Relaxed crystal structures

CaSiO3 (P-1), relaxed in r2SCAN:
{"group": "P-1", "cell": {"a": 6.654, "b": 6.696, "c": 9.274, "alpha": 69.76, "beta": 83.46, "gamma": 75.98}, "sites": [["Ca", "2i", 0.074, 0.4217, 0.3353], ["Ca", "2i", 0.2378, 0.2553, 0.0006], ["Ca", "2i", 0.4098, 0.768, 0.3525], ["Si", "2i", 0.0432, 0.0218, 0.6986], ["Si", "2i", 0.2704, 0.7737, 0.9844], ["Si", "2i", 0.3929, 0.6609, 0.7063], ["O", "2i", 0.0428, 0.7306, 0.4037], ["O", "2i", 0.1282, 0.6002, 0.0602], ["O", "2i", 0.1367, 0.0044, 0.8627], ["O", "2i", 0.1394, 0.1107, 0.2641], ["O", "2i", 0.2454, 0.9011, 0.6133], ["O", "2i", 0.2677, 0.471, 0.7432], ["O", "2i", 0.3858, 0.8434, 0.0947], ["O", "2i", 0.4124, 0.3836, 0.4058], ["O", "2i", 0.4537, 0.6899, 0.8648]]}

Ba2CaUO6 (P21/c), relaxed in r2SCAN:
{"group": "P2_1/c", "cell": {"a": 6.17, "b": 6.131, "c": 10.623, "beta": 125.37}, "sites": [["Ba", "4e", 0.2552, 0.0179, 0.7496], ["Ca", "2a", 0, 0, 0], ["U", "2d", 0.5, 0, 0.5], ["O", "4e", 0.1937, 0.012, 0.2649], ["O", "4e", 0.2792, 0.7141, 0.0367], ["O", "4e", 0.3271, 0.2402, 0.0396]]}

Sr2CaMoO6 (P21/c), relaxed in r2SCAN:
{"group": "P2_1/c", "cell": {"a": 5.749, "b": 5.871, "c": 9.979, "beta": 124.98}, "sites": [["Sr", "4e", 0.2583, 0.044, 0.7486], ["Ca", "2a", 0, 0, 0], ["Mo", "2d", 0.5, 0, 0.5], ["O", "4e", 0.191, 0.0268, 0.2733], ["O", "4e", 0.2714, 0.687, 0.04], ["O", "4e", 0.3644, 0.2322, 0.0475]]}

CaMgSi2O6 (C2/c), relaxed in r2SCAN:
{"group": "C2/c", "cell": {"a": 9.759, "b": 8.907, "c": 5.26, "beta": 105.98}, "sites": [["Ca", "4e", 0, 0.1993, 0.25], ["Mg", "4e", 0, 0.5913, 0.25], ["Si", "8f", 0.2136, 0.0935, 0.7691], ["O", "8f", 0.1157, 0.4123, 0.1425], ["O", "8f", 0.1382, 0.2505, 0.6798], ["O", "8f", 0.1494, 0.0174, 0.0028]]}

Sr2CaWO6 (I4/m), relaxed in r2SCAN:
{"group": "I4/m", "cell": {"a": 5.754, "c": 8.355}, "sites": [["Sr", "4d", 0, 0.5, 0.25], ["Ca", "2a", 0, 0, 0], ["W", "2b", 0, 0, 0.5], ["O", "4e", 0, 0, 0.2694], ["O", "8h", 0.2091, 0.3366, 0]]}

CaGeO3 (Pnma), relaxed in r2SCAN:
{"group": "Pnma", "cell": {"a": 5.285, "b": 7.448, "c": 5.261}, "sites": [["Ca", "4c", 0.035, 0.25, 0.4931], ["Ge", "4a", 0, 0, 0], ["O", "4c", 0.4883, 0.25, 0.5676], ["O", "8d", 0.2145, 0.5351, 0.7137]]}

Ca2ScSbO6 (P21/c), relaxed in r2SCAN:
{"group": "P2_1/c", "cell": {"a": 5.49, "b": 5.643, "c": 9.582, "beta": 124.96}, "sites": [["Ca", "4e", 0.2624, 0.05, 0.7497], ["Sc", "2a", 0, 0, 0], ["Sb", "2d", 0.5, 0, 0.5], ["O", "4e", 0.1615, 0.0329, 0.2574], ["O", "4e", 0.2583, 0.6974, 0.049], ["O", "4e", 0.3582, 0.211, 0.0519]]}

Sr2CaTeO6 (P21/c), relaxed in r2SCAN:
{"group": "P2_1/c", "cell": {"a": 5.795, "b": 5.858, "c": 10.037, "beta": 125.04}, "sites": [["Sr", "4e", 0.258, 0.0362, 0.7499], ["Ca", "2a", 0, 0, 0], ["Te", "2d", 0.5, 0, 0.5], ["O", "4e", 0.1958, 0.0226, 0.2723], ["O", "4e", 0.273, 0.6927, 0.0379], ["O", "4e", 0.3551, 0.2342, 0.0435]]}

Ca3UO6 (R-3), relaxed in r2SCAN:
{"group": "R-3", "cell": {"a": 9.623, "c": 11.394}, "sites": [["Ca", "18f", 0.0385, 0.2673, 0.2109], ["U", "3a", 0, 0, 0], ["U", "3b", 0, 0, 0.5], ["O", "18f", 0.0261, 0.181, 0.8862], ["O", "18f", 0.0296, 0.1994, 0.4057]]}
